Relaxed structures from a DFT study of these cases:
- MoO2Cl2 adsorbed on a full inhibitor layer of (diethylamino)trimethylsilane (bound by SiMe3(NEt2) → C4H10N* + SiC3H9*; 1.3 per nm²) on bare Mo(110)
- the reaction MoO2Cl2 → MoO2Cl* + Cl* at a full inhibitor layer of (diethylamino)trimethylsilane (bound by SiMe3(NEt2) → C4H10N* + SiC3H9*; 1.3 per nm²) on bare Mo(110)
- MoO2Cl2 adsorbed on a full inhibitor layer of (diethylamino)trimethylsilane (bound by SiMe3(NEt2) → C4H10N* + SiC3H9*; 1.3 per nm²), less one molecule per cell, on bare Mo(110)
- the reaction MoO2Cl2 → MoO2Cl* + Cl* at a full inhibitor layer of (diethylamino)trimethylsilane (bound by SiMe3(NEt2) → C4H10N* + SiC3H9*; 1.3 per nm²), less one molecule per cell, on bare Mo(110)

They can include metastable forms and reference structures, such as a clean host or a free molecule. Learned potentials proposed many of the starting structures, and made any amorphous part.

A slab (C7Cl2H19Mo89NO2Si), relaxed in r2SCAN+rVV10 with the first 44 atoms held:
121
Lattice="12.9631 0 0 -6.1003 11.8623 0 0 0 25" pbc="T T F"
Mo 6.482 0 6
Mo 9.15 0.539 6
Mo 11.819 1.078 6
Mo 1.525 1.618 6
Mo 4.194 2.157 6
Mo 6.863 2.696 6
Mo 9.532 3.235 6
Mo -0.762 3.774 6
Mo 1.906 4.314 6
Mo 4.575 4.853 6
Mo 7.244 5.392 6
Mo -3.05 5.931 6
Mo -0.381 6.47 6
Mo 2.288 7.01 6
Mo 4.957 7.549 6
Mo 7.625 8.088 6
Mo -2.669 8.627 6
Mo 0 9.166 6
Mo 2.669 9.706 6
Mo 5.338 10.245 6
Mo -4.957 10.784 6
Mo -2.288 11.323 6
Mo 0 0 8.223
Mo 2.669 0.539 8.223
Mo 5.338 1.078 8.223
Mo 8.007 1.618 8.223
Mo 10.676 2.157 8.223
Mo 0.381 2.696 8.223
Mo 3.05 3.235 8.223
Mo 5.719 3.774 8.223
Mo 8.388 4.314 8.223
Mo -1.906 4.853 8.223
Mo 0.763 5.392 8.223
Mo 3.431 5.931 8.223
Mo 6.1 6.47 8.223
Mo 8.769 7.01 8.223
Mo -1.525 7.549 8.223
Mo 1.144 8.088 8.223
Mo 3.813 8.627 8.223
Mo 6.482 9.166 8.223
Mo -3.813 9.706 8.223
Mo -1.144 10.245 8.223
Mo 1.525 10.784 8.223
Mo 4.194 11.323 8.223
Mo 6.857 2.686 10.447
Mo 9.519 3.242 10.44
Mo 7.606 8.09 10.444
Mo -2.685 8.633 10.444
Mo 2.672 9.702 10.442
Mo 9.144 0.526 10.456
Mo 11.814 1.085 10.455
Mo 1.521 1.619 10.457
Mo 4.192 2.15 10.455
Mo -0.747 3.79 10.469
Mo 1.935 4.327 10.464
Mo 4.598 4.859 10.459
Mo 7.245 5.408 10.463
Mo -3.038 5.941 10.484
Mo -0.391 6.458 10.472
Mo 2.278 6.981 10.481
Mo 4.939 7.537 10.469
Mo 0.006 9.168 10.465
Mo 5.347 10.254 10.464
Mo -4.95 10.799 10.451
Mo -2.285 11.333 10.467
Mo 0.374 11.852 10.459
Mo 8.023 1.612 12.536
Mo 5.746 3.797 12.548
Mo 1.207 8.161 12.545
Mo 6.481 9.194 12.546
Mo 2.656 0.507 12.589
Mo 10.68 2.125 12.587
Mo 0.404 2.675 12.551
Mo 3.043 3.237 12.56
Mo 8.379 4.243 12.601
Mo -1.903 4.791 12.602
Mo 8.75 7.091 12.646
Mo 3.842 8.646 12.575
Mo -3.785 9.724 12.609
Mo -1.154 10.233 12.62
Mo 4.219 11.333 12.57
Mo -6.078 11.86 12.614
Mo 5.316 1.088 12.709
Mo 3.393 5.967 12.704
Mo 6.087 6.426 12.685
Mo -1.507 7.573 12.689
Mo 1.538 10.787 12.718
Mo 0.768 5.37 12.779
O -0.951 6.049 14.027
H 5.301 2.122 14.546
N 2.12 5.695 14.47
H 2.536 10.836 14.584
H 2.726 3.677 14.699
H 1.461 7.702 14.674
Cl 9.878 4.017 14.849
Mo -2.825 6.524 14.8
Si -0.139 11.351 14.813
Cl 7.527 6.583 14.884
C 5.553 1.308 15.286
C 2.393 4.524 15.334
C 1.799 6.86 15.319
C 1.704 11.084 15.302
H 0.338 3.866 15.508
H 3.813 7.62 15.529
H 8.17 0.117 15.809
H 6.407 1.722 15.828
H 4.675 1.288 15.935
H 0.927 6.636 15.943
H 3.253 4.733 15.981
O -2.671 7.722 15.98
H 1.722 10.239 15.994
H -2.134 10.446 16.036
H -0.806 9.303 16.09
C -1.051 10.364 16.136
C 1.21 4.025 16.15
C 2.951 7.381 16.161
H 1.464 3.073 16.62
H 2.648 8.284 16.693
H 0.931 4.723 16.941
H 3.27 6.654 16.909
H -0.759 10.748 17.12

A slab (C7H19Mo88NSi), relaxed in r2SCAN+rVV10 with the first 44 atoms held:
116
Lattice="12.9631 0 0 -6.1003 11.8623 0 0 0 25" pbc="T T F"
Mo 6.482 0 6
Mo 9.15 0.539 6
Mo 11.819 1.078 6
Mo 1.525 1.618 6
Mo 4.194 2.157 6
Mo 6.863 2.696 6
Mo 9.532 3.235 6
Mo -0.762 3.774 6
Mo 1.906 4.314 6
Mo 4.575 4.853 6
Mo 7.244 5.392 6
Mo -3.05 5.931 6
Mo -0.381 6.47 6
Mo 2.288 7.01 6
Mo 4.957 7.549 6
Mo 7.625 8.088 6
Mo -2.669 8.627 6
Mo 0 9.166 6
Mo 2.669 9.706 6
Mo 5.338 10.245 6
Mo -4.957 10.784 6
Mo -2.288 11.323 6
Mo 0 0 8.223
Mo 2.669 0.539 8.223
Mo 5.338 1.078 8.223
Mo 8.007 1.618 8.223
Mo 10.676 2.157 8.223
Mo 0.381 2.696 8.223
Mo 3.05 3.235 8.223
Mo 5.719 3.774 8.223
Mo 8.388 4.314 8.223
Mo -1.906 4.853 8.223
Mo 0.763 5.392 8.223
Mo 3.431 5.931 8.223
Mo 6.1 6.47 8.223
Mo 8.769 7.01 8.223
Mo -1.525 7.549 8.223
Mo 1.144 8.088 8.223
Mo 3.813 8.627 8.223
Mo 6.482 9.166 8.223
Mo -3.813 9.706 8.223
Mo -1.144 10.245 8.223
Mo 1.525 10.784 8.223
Mo 4.194 11.323 8.223
Mo 9.535 3.243 10.447
Mo -0.394 6.465 10.45
Mo 9.142 0.539 10.47
Mo 11.819 1.08 10.45
Mo 1.518 1.61 10.454
Mo 4.194 2.151 10.458
Mo 6.863 2.692 10.473
Mo -0.758 3.784 10.466
Mo 1.921 4.322 10.475
Mo 4.591 4.855 10.459
Mo 7.245 5.4 10.453
Mo 9.913 5.928 10.46
Mo 2.277 6.992 10.473
Mo 4.944 7.546 10.466
Mo 7.622 8.086 10.46
Mo -2.671 8.619 10.452
Mo 0.01 9.166 10.465
Mo 2.667 9.71 10.453
Mo 5.342 10.253 10.458
Mo -4.954 10.779 10.454
Mo -2.287 11.326 10.467
Mo 0.374 11.858 10.471
Mo 2.637 0.506 12.579
Mo 8.041 1.655 12.563
Mo 10.683 2.17 12.604
Mo 0.365 2.669 12.578
Mo 3.054 3.209 12.559
Mo 5.742 3.815 12.563
Mo 8.392 4.331 12.607
Mo -1.889 4.856 12.601
Mo 6.083 6.47 12.614
Mo 8.767 7.007 12.591
Mo -1.537 7.531 12.588
Mo 1.129 8.096 12.555
Mo 3.822 8.636 12.577
Mo 6.479 9.162 12.588
Mo -3.815 9.702 12.606
Mo -1.167 10.236 12.603
Mo 4.221 11.339 12.57
Mo -6.097 11.857 12.613
Mo 5.322 1.081 12.71
Mo 0.787 5.346 12.697
Mo 3.405 5.97 12.687
Mo 1.535 10.782 12.71
N 2.114 5.62 14.445
H 5.289 2.06 14.596
H 2.489 10.81 14.608
H 2.84 3.622 14.653
H 1.396 7.593 14.733
Si -0.18 11.287 14.803
C 5.49 1.224 15.324
H 0.406 3.621 15.333
C 2.41 4.436 15.28
C 1.842 6.773 15.334
H 3.812 7.671 15.343
C 1.646 11.01 15.328
H 8.095 0.024 15.879
H 4.578 1.186 15.924
H 6.314 1.615 15.924
H -0.916 9.179 15.949
H -2.223 10.368 15.936
C 1.227 3.841 16.026
H 3.224 4.67 15.976
H 1.054 6.505 16.048
H 1.669 10.135 15.982
C 3.052 7.337 16.06
C -1.146 10.241 16.059
H 1.524 2.909 16.511
H 3.519 6.602 16.718
H 2.757 8.189 16.674
H 0.846 4.516 16.795
H -0.869 10.555 17.072

A slab (C7Cl2H19Mo89NO2Si), relaxed in r2SCAN+rVV10 with the first 44 atoms held:
121
Lattice="12.9631 0 0 -6.1003 11.8623 0 0 0 25" pbc="T T F"
Mo 6.482 0 6
Mo 9.15 0.539 6
Mo 11.819 1.078 6
Mo 1.525 1.618 6
Mo 4.194 2.157 6
Mo 6.863 2.696 6
Mo 9.532 3.235 6
Mo -0.762 3.774 6
Mo 1.906 4.314 6
Mo 4.575 4.853 6
Mo 7.244 5.392 6
Mo -3.05 5.931 6
Mo -0.381 6.47 6
Mo 2.288 7.01 6
Mo 4.957 7.549 6
Mo 7.625 8.088 6
Mo -2.669 8.627 6
Mo 0 9.166 6
Mo 2.669 9.706 6
Mo 5.338 10.245 6
Mo -4.957 10.784 6
Mo -2.288 11.323 6
Mo 0 0 8.223
Mo 2.669 0.539 8.223
Mo 5.338 1.078 8.223
Mo 8.007 1.618 8.223
Mo 10.676 2.157 8.223
Mo 0.381 2.696 8.223
Mo 3.05 3.235 8.223
Mo 5.719 3.774 8.223
Mo 8.388 4.314 8.223
Mo -1.906 4.853 8.223
Mo 0.763 5.392 8.223
Mo 3.431 5.931 8.223
Mo 6.1 6.47 8.223
Mo 8.769 7.01 8.223
Mo -1.525 7.549 8.223
Mo 1.144 8.088 8.223
Mo 3.813 8.627 8.223
Mo 6.482 9.166 8.223
Mo -3.813 9.706 8.223
Mo -1.144 10.245 8.223
Mo 1.525 10.784 8.223
Mo 4.194 11.323 8.223
Mo 9.522 3.269 10.442
Mo -0.749 3.783 10.446
Mo 7.601 8.079 10.435
Mo -4.938 10.763 10.431
Mo 9.138 0.544 10.46
Mo 11.816 1.077 10.453
Mo 1.549 1.618 10.461
Mo 4.198 2.157 10.464
Mo 6.87 2.696 10.46
Mo 1.91 4.327 10.481
Mo 4.59 4.858 10.45
Mo 7.25 5.406 10.469
Mo 9.903 5.929 10.469
Mo -0.403 6.463 10.461
Mo 2.269 6.997 10.466
Mo 4.951 7.54 10.472
Mo -2.673 8.623 10.463
Mo 0 9.177 10.476
Mo 2.663 9.72 10.454
Mo 5.331 10.232 10.464
Mo -2.261 11.341 10.473
Mo 0.372 11.86 10.478
Mo 3.117 3.29 12.54
Mo 3.754 8.565 12.545
Mo -3.841 9.664 12.516
Mo -6.037 11.794 12.461
Mo 8.05 1.644 12.573
Mo 10.714 2.125 12.62
Mo 5.751 3.834 12.58
Mo 8.371 4.259 12.616
Mo 6.058 6.487 12.594
Mo 8.763 7.036 12.625
Mo -1.486 7.565 12.568
Mo 1.111 8.098 12.572
Mo 2.61 0.599 12.671
Mo 5.315 1.115 12.686
Mo 0.373 2.695 12.735
Mo -1.829 4.855 12.651
Mo 0.768 5.316 12.706
Mo 3.39 5.981 12.726
Mo 6.405 9.188 12.698
Mo -1.206 10.249 12.678
Mo 1.574 10.8 12.681
Mo 4.201 11.31 12.729
O 0.954 1.087 13.99
O 5.843 10.836 13.998
Mo 11.865 1.023 14.523
Cl 9.495 5.452 14.535
N 2.092 5.6 14.462
H 5.219 2.066 14.643
H 2.67 3.558 14.624
H 1.438 7.593 14.738
H -1.917 9.553 14.691
H 2.436 10.606 14.718
Si -0.071 11.409 14.717
C 2.426 4.419 15.288
C 5.562 1.276 15.368
C 1.777 6.736 15.357
C -1.32 10.151 15.428
C 1.645 10.98 15.418
H 3.794 7.478 15.585
H 0.373 3.848 15.663
H 6.421 1.73 15.868
H 3.348 4.603 15.851
H 2.097 11.845 15.906
H 0.911 6.484 15.979
H -0.808 9.398 16.031
H -2.078 10.662 16.026
H 4.724 1.189 16.063
H 1.533 10.163 16.135
C 1.319 3.928 16.21
C 2.934 7.224 16.214
Cl 10.763 1.751 16.397
H 1.573 2.94 16.599
H 2.639 8.115 16.771
H 3.25 6.473 16.94
H 1.168 4.593 17.062
